Mg2ZnHg3O6 (C2/m)

This crystal was derived from MgHgO2 (R-3m; itself a constructed crystal) by replacing 33.3% of the Mg by Ca in an ordered pattern, then replacing Ca by Zn.

The geometry is from PBEsol (our DFT code, 420 eV cutoff) under symmetry constraints. Single-point runs followed with G0W0@PBE (VASP) and PBEsol+U (VASP; U = 7 eV on Cu d, U = 5 eV on Zn d).

Computing times, on virtual CPUs of a shared AMD EPYC server
Method | k-points | One run
PBEsol (our DFT code) | 7×7×5 | 65 s on 1 CPU
PBEsol+U (VASP) | 7×7×5 | not given
r2SCAN (our DFT code) | 7×7×5 | 47 s on 1 CPU
HSE06 (our DFT code) | 7×7×5 | 60 s on 8 CPUs
G0W0@PBE (VASP) | 3×3×2 | not given
evGW0@PBEsol (VASP) | 3×3×2 | not given
One run is the wall time to compute the 12-atom cell from scratch, at fixed geometry with those k-points, plus any analysis of its bands, orbitals and charges, which differs between methods.

The G0W0@PBE k-mesh misses a band edge, which was reached by a step of 0.39 eV along the PBEsol bands. Spin-orbit coupling is left out of the properties listed below, though the crystal holds Hg.

The crystal is monoclinic (C2/m). Its primitive cell in POSCAR format:
Mg2ZnHg3O6
1.0
4.7967 -2.7694 0.0001
4.7963 2.7688 0.0001
-1.5989 0.9231 6.0071
O Zn Mg Hg
6 1 2 3
Direct
0.0569 0.6655 0.1714
0.3922 0 0.1715
0.7224 0.3345 0.1714
0.6078 0 0.8285
0.9431 0.3345 0.8286
0.2776 0.6655 0.8286
0 0 0
0.3333 0.3334 0
0.6667 0.6666 0
0.5 0 0.5
0.8332 0.3336 0.5
0.1668 0.6664 0.5

Property | Method and value
Band gap (eV) | PBEsol gives 1.48, G0W0@PBE gives 2.63, PBEsol+U gives 1.66
Formation energy (eV/atom) | PBEsol gives −1.345
Volume per atom (Å³) | PBEsol gives 13.30
Harmonic-mean electron mass (m_e) | PBEsol gives 0.432
Harmonic-mean hole mass (m_e) | PBEsol gives 1.69

In PBEsol the gap is indirect; the valence edge is mainly O p. The self-consistent evGW0@PBEsol in the program VASP gives a band gap of 2.95 eV.

At 0 K, PBEsol finds no imaginary vibration at the zone centre.